Relaxed structures: amorphous Al58La42 oxynitride with 47% N

A learned potential made each cell by melting and quenching, and DFT then relaxed it at 0 K.

A cell of the glass, with its volume free (Al27La19N26O30), relaxed in r2SCAN+rVV10:
102
Lattice="11.3525 0 0 0 11.3525 0 0 0 11.3525" pbc="T T T"
Al 0.148 8.198 0.221
La 9.609 2.494 0.269
O 5.198 6.625 0.33
O 0.253 1.119 0.62
O 3.509 1.869 0.57
La 7.599 7.616 0.559
O 0.629 3.755 0.774
La 3.254 8.07 0.847
O 11.137 9.77 0.955
O 8.932 4.67 1.1
O 4.731 9.866 1.121
O 1.027 7.161 1.417
O 8.382 9.458 1.59
Al 7.987 11.177 1.554
La 5.568 2.121 1.715
O 6.227 4.352 1.679
Al 11.087 11.27 1.814
Al 5.473 5.926 1.918
O 9.47 0.602 2.246
La 10.967 5.288 2.189
La 2.028 2.248 2.284
Al 7.774 4.941 2.477
N 6.549 0.091 2.585
N 7.024 6.677 2.648
O 2.582 9.188 2.837
Al 4.846 10.633 2.759
O 4.058 6.16 2.866
O 0.644 0.486 3.191
N 3.801 0.799 3.269
O 10.28 6.992 3.704
La 1.283 7.672 3.843
N 8.431 4.155 3.974
La 8.991 8.961 3.985
Al 6.992 0.693 4.22
N 3.201 3.463 4.239
N 0.163 4.085 4.236
O 4.908 9.711 4.291
Al 3.829 5.168 4.415
N 6.165 2.267 4.463
La 2.293 10.828 4.568
Al 4.322 2.013 4.689
La 5.71 7.455 4.652
La 10.376 1.822 4.759
O 11.242 9.458 4.835
Al 6.897 3.846 4.964
N 5.542 5.143 5.23
N 2.806 6.502 5.202
Al 1.636 3.526 5.251
La 9.651 5.502 5.425
N 7.757 10.914 5.374
O 1.254 1.766 5.524
O 8.076 7.533 5.649
N 4.147 1.115 6.312
La 5.418 10.509 6.453
Al 1.945 6.114 6.678
O 7.504 4.219 6.77
N 9.966 0.902 6.9
O 5.227 8.318 6.934
Al 5.789 4.928 7.048
Al 8.318 0.048 7.086
N 1.819 4.256 7.073
La 11.1 9.584 7.097
O 10.194 3.945 7.283
O 0.527 7.047 7.298
N 1.954 10.154 7.369
La 2.168 1.154 7.649
Al 5.198 1.831 7.742
N 4.896 3.625 7.916
O 8.799 9.821 7.94
La 7.556 7.657 8.002
N 6.752 0.716 8.12
Al 0.333 4.037 8.173
Al 8.641 4.03 8.176
Al 3.308 4.435 8.327
O 2.865 6.427 8.284
Al 4.389 7.514 8.277
N 5.654 6.218 8.392
Al 10.221 1.638 8.542
Al 1.165 6.877 9.023
O 4.123 1.164 9.064
N 8.44 5.592 9.145
Al 2.272 9.643 9.154
N 8.8 2.591 9.336
N 0.469 2.497 9.362
O 3.949 8.914 9.352
O 10.713 0.146 9.48
N 0.293 5.315 9.592
Al 7.296 1.584 9.741
Al 9.949 6.008 10.021
O 6.968 8.992 10.021
O 2.117 11.158 10.046
N 3.034 3.95 10.054
N 1.301 8.338 10.083
La 6.092 4.801 10.214
Al 0.756 0.807 10.344
Al 4.05 2.422 10.343
La 9.207 9.98 10.327
La 5.357 10.667 10.371
Al 1.272 3.931 10.514
N 5.91 2.474 10.612
N 9.891 7.52 10.977
N 7.899 0.491 11.187

A cell of the glass, with its volume free (Al27La20N27O30), relaxed in r2SCAN+rVV10:
104
Lattice="11.4909 0 0 0 11.4909 0 0 0 11.4909" pbc="T T T"
La 8.952 11.297 0.004
Al 11.265 9.006 0.171
O 7.698 4.614 0.375
La 9.21 6.61 0.478
N 0.912 0.921 0.668
La 5.249 5.092 0.742
N 3.752 2.561 0.832
Al 1.87 2.535 0.911
N 4.082 9.566 0.933
N 9.74 8.83 1.125
La 5.22 0.336 1.174
N 1.167 9.384 1.313
O 7.261 10.485 1.52
Al 1 11.106 1.853
O 9.256 0.79 2.076
N 0.621 6.201 2.137
La 6.204 8.577 2.118
La 7.526 2.771 2.25
O 4.86 6.611 2.43
N 1.451 3.315 2.496
Al 0.974 7.938 2.504
Al 3.155 9.801 2.595
La 10.797 2.433 2.924
N 5.677 4.009 2.883
O 8.402 7.216 2.906
Al 9.557 8.624 2.93
Al 8.05 11.281 2.957
La 3.768 2.835 3.337
Al 1.183 4.923 3.314
N 2.068 11.302 3.272
N 6.658 0.888 3.421
N 2.537 8.227 3.593
N 4.713 10.131 3.689
Al 3.69 6.679 3.764
O 11.174 8.253 3.771
O 8.875 3.764 3.95
N 8.836 9.96 4.048
O 2.823 5.165 4.093
La 6.82 5.737 4.055
Al 1.021 0.185 4.723
N 10.814 0.943 4.67
Al 5.682 11.41 4.651
O 0.131 4.504 4.753
Al 4.049 8.933 4.881
Al 1.299 8.547 5.027
N 4.884 7.342 5.056
Al 10.146 10.796 5.233
O 4.688 1.276 5.372
La 10.404 6.485 5.47
O 0.374 10.042 5.484
Al 7.967 9.406 5.679
O 1.102 7.037 5.895
O 8.181 7.628 5.895
O 2.761 9.178 6.096
N 6.498 10.523 6.133
La 9.744 3.024 6.166
N 1.753 0.663 6.301
N 6.293 5.203 6.269
La 1.971 4.624 6.511
Al 3.506 1.059 6.621
Al 5.073 6.544 6.719
La 5.893 3.043 6.789
N 9.191 10.442 6.779
O 7.904 1.794 6.991
Al 2.013 10.486 7.032
Al 7.568 6.347 7.078
Al 7.757 0.048 7.176
N 9.001 5.187 7.335
O 3.544 6.074 7.359
N 3.211 2.663 7.458
Al 1.353 1.815 7.677
N 0.11 3.108 7.682
O 3.631 11.106 7.682
O 10.885 7.199 7.818
N 6.236 7.357 8.03
O 1.169 9.721 8.341
La 5.366 9.754 8.276
La 1.922 7.432 8.35
La 10.277 9.242 8.598
Al 9.797 6.119 8.724
O 1.428 5.275 8.859
O 7.132 11.344 8.879
O 5.965 2.674 9.111
O 1.438 1.007 9.285
Al 0.281 4.009 9.268
Al 6.935 7.32 9.714
N 8.734 7.285 9.695
O 3.635 8.739 9.667
La 3.531 2.587 9.849
Al 6.253 1.068 9.873
O 10.363 4.916 9.951
La 8.339 3.294 10.057
O 4.639 0.387 10.22
O 10.026 1.749 10.384
La 2.27 10.509 10.441
O 11.032 10.355 10.525
Al 0.271 1.586 10.577
O 0.243 7.651 10.613
N 1.131 3.268 10.777
Al 4.271 8.078 11.232
O 3.449 6.482 11.348
N 6.084 7.538 11.29
N 7.154 1.49 11.392
La 1.325 5.71 11.482

A cell of the glass, with its volume free (Al27La20N27O30), relaxed in r2SCAN+rVV10:
104
Lattice="11.4693 0 0 0 11.4693 0 0 0 11.4693" pbc="T T T"
O 8.739 7.106 0.04
N 9.335 1.998 0.148
Al 6.063 5.39 0.241
Al 7.469 2.584 0.267
Al 2.02 7.618 0.308
N 7.931 10.363 0.254
Al 3.819 10.118 0.368
N 7.583 4.437 0.589
Al 8.678 8.762 0.551
N 2.069 5.811 0.72
Al 9.102 5.479 0.798
O 5.834 7.057 0.88
La 4.311 2.019 0.964
O 11.061 11.319 1.142
O 4.809 4.434 1.169
Al 11.031 9.525 1.195
Al 6.697 11.304 1.32
N 1.023 8.599 1.542
N 6.61 1.693 1.742
Al 10.075 1.328 1.792
Al 3.342 5.19 1.824
N 2.229 1.446 2.072
O 9.49 9.005 2.173
N 3.834 10.144 2.229
La 0.524 6.32 2.51
N 9.616 5.553 2.555
La 5.237 8.396 2.728
O 9.173 0.336 2.94
N 10.999 2.526 2.894
N 6.756 10.305 2.92
O 2.472 4.096 2.997
O 3.729 6.413 3.009
La 6.851 4.193 3.053
La 1.85 10.706 3.065
Al 1.378 2.599 3.238
Al 8.537 10.191 3.222
Al 10.147 4.055 3.586
La 5.559 0.671 3.947
O 1.429 7.605 4.316
N 5.004 3.234 4.402
La 9.036 7.161 4.364
O 11.442 4.907 4.481
Al 3.008 6.895 4.525
N 8.723 3.508 4.646
Al 3.342 3.947 4.617
N 7.094 5.993 4.677
O 8.923 9.725 4.861
O 3.516 0.373 4.961
La 9.229 1.301 5.019
O 4.262 8.065 4.986
N 1.869 2.795 5.296
O 1.049 10.145 5.323
N 2.856 5.453 5.662
Al 0.772 8.464 5.723
O 6.925 1.49 5.76
Al 1.087 4.52 5.776
Al 7.976 4.681 5.852
Al 5.715 2.914 6.076
O 10.656 7.804 6.055
Al 3.075 1.59 6.202
La 3.34 9.869 6.195
La 5.62 6.571 6.347
O 9.12 5.72 6.641
N 6.665 4.184 7.095
N 6.904 8.317 7.084
N 1.922 8.113 7.154
La 8.953 9.378 7.19
N 4.499 2.196 7.256
Al 2.168 6.281 7.294
Al 10.589 6.466 7.298
O 9.64 0.72 7.363
N 0.563 5.301 7.377
O 2.326 0.523 7.487
La 0.29 1.516 7.848
La 7.548 1.854 8.176
O 4.4 9.943 8.222
Al 6.104 9.392 8.28
O 3.088 5.673 8.648
N 9.822 7.41 8.698
N 7.18 10.897 8.818
La 4.666 4.048 9
O 8.976 3.396 9.06
La 8.089 5.693 9.059
La 4.288 0.651 9.176
La 1.743 9.328 9.28
O 0.202 11.267 9.407
O 0.131 2.772 9.865
O 6.166 8.699 9.948
N 5.756 5.892 9.971
La 1.276 4.956 10.066
La 9.518 11.359 10.248
O 6.339 2.389 10.273
O 3.141 2.578 10.379
Al 10.439 7.254 10.402
O 0.808 7.423 10.357
Al 10.019 3.398 10.476
Al 6.606 10.323 10.488
Al 5.107 7.509 10.702
O 2.673 11.08 10.792
N 10.37 5.208 10.9
N 3.513 8.419 11.053
O 10.258 9.063 11.113
La 1.207 1.25 11.384
N 5.31 11.172 11.443

A cell of the glass, with its volume free (Al27La19N26O30), relaxed in r2SCAN+rVV10:
102
Lattice="11.2551 0 0 0 11.2551 0 0 0 11.2551" pbc="T T T"
N 8.675 0.891 0.187
La 10.904 1.791 0.154
O 3.952 8.767 0.334
La 3.087 10.994 0.401
O 1.308 9.112 0.503
Al 5.629 8.214 0.57
O 9.714 9.701 0.607
Al 5.257 1.903 0.664
La 8.837 7.392 0.664
Al 7.983 4.302 0.79
Al 8.09 10.488 0.822
O 1.078 3.781 0.853
Al 2.464 2.697 1.304
N 6.643 3.057 1.297
O 9.337 3.227 1.306
N 1.443 1.088 1.728
Al 8.084 1.838 1.766
O 5.511 6.754 1.773
La 2.727 7.308 1.751
N 4.745 0.723 2.052
O 8.164 5.481 2.185
La 10.786 4.848 2.289
O 10.677 7.329 2.29
O 5.735 9.203 2.261
La 11.244 9.78 2.3
N 7.784 11.196 2.533
N 3.433 3.326 2.725
La 5.48 4.524 2.8
Al 5.959 10.841 2.928
Al 5.844 7.764 3.209
O 1.696 5.647 3.252
O 1.817 8.719 3.308
Al 4.049 1.704 3.493
Al 1.065 1.346 3.567
O 8.534 2.171 3.586
Al 8.939 0.427 3.944
O 0.681 3.167 3.898
Al 2.278 4.087 3.91
Al 8.17 5.845 3.956
N 10.845 0.296 4.097
O 7.381 7.469 4.054
O 4.423 7.481 4.153
N 2.636 1.041 4.524
O 9.839 5.534 4.467
N 5.495 2.304 4.637
Al 7.286 2.784 4.679
La 0.464 7.117 4.681
N 5.457 10.57 4.725
N 7.088 4.653 4.788
La 3.228 9.84 4.818
N 3.183 4.37 5.477
N 8.653 10.92 5.581
Al 10.52 10.789 5.835
Al 5.425 0.785 5.877
La 10.376 3.395 5.851
La 7.251 9.188 5.917
Al 4.629 3.323 6.045
La 4.282 6.427 6.177
N 10.82 8.918 6.197
N 8.044 2.551 6.35
O 2.353 7.939 6.266
Al 2.453 1.301 6.392
O 0.453 5.364 6.503
Al 7.325 4.226 6.681
Al 1.935 4.403 6.852
N 1.888 10.804 6.873
Al 8.277 0.839 7.02
N 4.191 1.736 6.973
Al 1.208 9.085 6.998
O 6.506 0.119 7.12
N 1.328 2.662 7.147
O 10.309 0.888 7.153
N 5.62 4.508 7.295
O 8.658 5.008 7.675
O 5.311 8.018 7.679
La 10.22 6.974 7.839
O 8.282 8.149 7.954
O 2.76 5.339 8.17
Al 0.151 1.799 8.31
Al 1.894 10.674 8.729
O 8.28 0.271 8.78
N 1.118 8.864 8.839
La 6.834 6.438 8.898
La 4.974 2.735 9.01
La 5.963 10.238 9.161
O 7.569 2.973 9.337
N 10.66 3.257 9.29
Al 8.984 4.049 9.299
La 3.46 7.784 9.259
O 3.517 10.332 9.355
La 9.982 10.139 9.475
N 0.674 0.506 9.579
La 1.677 4.302 9.941
Al 7.641 1.387 10.057
O 10.362 7.635 10.126
N 5.867 0.956 10.393
O 5.336 7.02 10.397
Al 0.773 8.041 10.473
N 8.442 5.328 10.584
O 1.797 6.607 10.765
N 3.592 2.635 11.08
N 7.143 9.123 11.156

A cell of the glass, with its volume free (Al27La20N27O30), relaxed in r2SCAN+rVV10:
104
Lattice="11.4577 0 0 0 11.4577 0 0 0 11.4577" pbc="T T T"
Al 7.33 6.088 0.197
N 7.59 1.205 0.286
Al 0.372 1.901 0.489
N 4.808 2.559 0.554
Al 1.368 4.925 0.561
La 2.459 10.234 1.011
Al 3.048 2.013 1.072
O 0.365 6.239 1.315
N 1.538 3.251 1.363
N 10.439 0.992 1.526
O 10.198 9.329 1.497
N 4.216 7.458 1.729
O 6.287 9.907 1.952
N 7.247 5.997 2.099
La 6.722 3.741 2.206
La 8.107 8.41 2.232
N 2.895 0.857 2.465
Al 10.486 10.797 2.458
O 10.642 4.033 2.621
Al 5.512 6.432 2.552
Al 4.962 8.906 2.589
La 7.228 0.549 2.69
Al 10.143 2.327 2.87
O 4.784 4.86 2.966
Al 0.888 3.559 3.129
O 0.569 10.705 3.292
O 9.005 10.718 3.468
La 10.84 6.211 3.631
N 3.753 9.753 3.633
Al 1.451 0.766 3.667
N 8.55 2.311 3.756
La 2.953 6.706 3.817
Al 3.867 0.126 3.863
N 0.189 2.021 3.95
N 5.715 7.805 3.99
N 5.468 1.016 4.215
O 0.987 7.738 4.173
O 9.029 7.661 4.328
N 1.447 4.803 4.42
La 4.426 3.253 4.904
O 6.711 4.154 4.869
Al 4.677 9.049 5.1
N 2.536 0.419 5.176
Al 8.262 3.41 5.217
La 7.089 6.442 5.306
O 9.329 4.932 5.401
La 1.353 9.623 5.442
La 9.595 0.446 5.579
N 4.166 5.392 5.916
Al 9.486 8.446 5.885
O 10.466 9.876 5.899
Al 5.703 0.541 5.957
La 11.203 3.203 6.11
O 3.436 8.171 6.053
Al 2.329 4.852 6.16
N 5.262 10.251 6.33
O 7.842 8.674 6.525
Al 2.053 1.311 6.672
N 2.17 3.133 6.737
O 7.434 0.176 6.835
N 8.713 2.558 6.788
O 0.294 0.961 7.012
N 5.449 2.044 7.053
Al 9.64 5.585 7.095
Al 3.713 6.744 7.094
N 10.197 7.299 7.07
Al 6.857 9.955 7.129
Al 7.255 1.87 7.622
N 2.146 5.969 7.694
O 7.963 5.647 7.834
N 10.849 4.552 7.99
O 1.567 9.598 7.975
O 2.878 0.832 8.231
La 5.845 4.716 8.279
O 4.927 7.009 8.34
La 3.849 9.97 8.433
La 0.504 7.52 8.511
Al 4.375 1.771 8.554
O 6.706 9.601 8.806
La 1.672 4.049 8.989
La 8.265 7.788 9.109
La 0.58 0.096 9.312
O 7.108 2.646 9.259
O 4.113 3.363 9.358
La 9.402 3.669 9.587
O 5.29 0.754 9.693
N 10.717 1.902 10.435
N 10.377 7.738 10.372
O 0.216 4.968 10.636
O 9.57 10.672 10.561
Al 6.204 1.912 10.75
N 5.962 5.097 10.834
N 4.043 9.596 10.758
La 4.482 7.243 10.854
Al 4.441 4.07 11.046
O 0.756 9.898 10.98
La 6.378 10.287 10.95
O 2.951 5.102 11.167
N 7.099 7.888 11.24
Al 10.561 9.332 11.221
O 1.9 1.078 11.34
O 8.981 5.467 11.26
Al 9.402 0.833 11.361
Al 10.613 6.227 11.357

A cell of the glass, with its volume free (Al27La19N26O30), relaxed in r2SCAN+rVV10:
102
Lattice="11.353 0 0 0 11.353 0 0 0 11.353" pbc="T T T"
La 7.891 0.231 0.069
Al 4.668 1.842 0.196
N 5.352 3.613 0.184
Al 11.102 1.999 0.467
Al 11.14 5.535 0.746
La 2.116 7.949 0.693
Al 9.055 3.523 0.751
N 6.481 6.439 0.837
N 7.199 9.415 0.837
Al 5.811 8.155 0.908
N 10.945 3.739 1.02
N 0.91 0.634 1.183
O 9.391 1.726 1.218
La 3.022 4.325 1.193
Al 8.246 6.149 1.29
Al 10.89 10.64 1.32
Al 6.147 4.665 1.56
O 0.147 9.027 1.592
O 3.48 6.365 1.801
N 3.998 1.289 1.876
N 8.031 4.438 1.977
Al 2.14 1.296 2.411
N 0.402 6.34 2.434
Al 10.672 7.826 2.528
O 8.942 7.272 2.609
O 5.246 8.512 2.561
O 9.647 10.884 2.658
Al 8.944 1.181 2.902
Al 5.279 2.077 3.011
O 1.913 2.947 3.009
N 7.038 1.133 3.074
La 7.586 9.424 3.083
N 5.272 3.948 3.165
Al 4.05 7.32 3.161
La 4.053 10.437 3.26
La 11.247 3.988 3.537
N 2.587 8.454 3.578
O 2.047 0.265 3.896
Al 1.15 7.29 4.074
N 9.693 2.232 4.155
La 7.66 3.748 4.26
N 10.733 8.173 4.4
Al 9.235 7.073 4.46
N 4.718 6.61 4.629
O 4.897 1.364 4.675
O 5.955 10.169 4.711
Al 6.456 0.505 4.775
Al 4.747 4.772 4.896
O 9.538 5.451 5.022
O 7.726 7.695 5.084
La 0.207 10.529 5.178
La 2.679 1.979 5.578
Al 6.263 6.754 5.596
N 1.549 6.598 5.709
O 7.802 0.623 5.883
Al 9.33 1.682 5.886
N 6.42 4.959 5.881
O 0.268 3.965 6.007
N 3.386 4.105 5.971
La 3.414 8.087 6.116
Al 1.802 4.945 6.37
Al 9.885 4.571 6.547
N 10.618 0.744 6.769
N 8.629 3.233 6.789
O 5.711 7.683 6.977
N 1.057 9.519 7.165
La 7.24 9.476 7.171
La 11.086 7.375 7.274
Al 7.093 4.425 7.495
O 2.116 2.023 7.711
O 5.634 11.092 7.719
O 9.395 8.756 8.131
La 7.186 1.445 8.169
O 1.639 4.939 8.173
N 10.16 5.321 8.2
La 11.322 2.879 8.321
O 3.6 8.639 8.422
N 5.922 3.331 8.479
La 3.648 3.403 8.724
Al 1.958 9.147 8.719
La 10.651 10.828 8.764
N 7.285 5.546 9.066
O 8.318 11.1 9.19
La 5.341 6.882 9.297
O 6.569 8.839 9.346
O 1.265 7.643 9.403
Al 1.846 5.975 9.561
Al 9.008 5.137 9.661
La 4.717 10.365 9.681
O 3.502 5.532 9.938
O 2.001 10.384 10.03
N 0.136 1.468 10.106
Al 6.656 3.947 10.108
N 8.434 3.408 10.389
La 8.622 8.391 10.381
O 5.811 0.883 10.623
O 3.133 1.713 10.605
Al 1.674 0.669 10.712
O 1.295 5.716 11.209
O 9.994 10.334 11.188
N 9.562 6.178 11.296
O 4.34 8.526 11.305
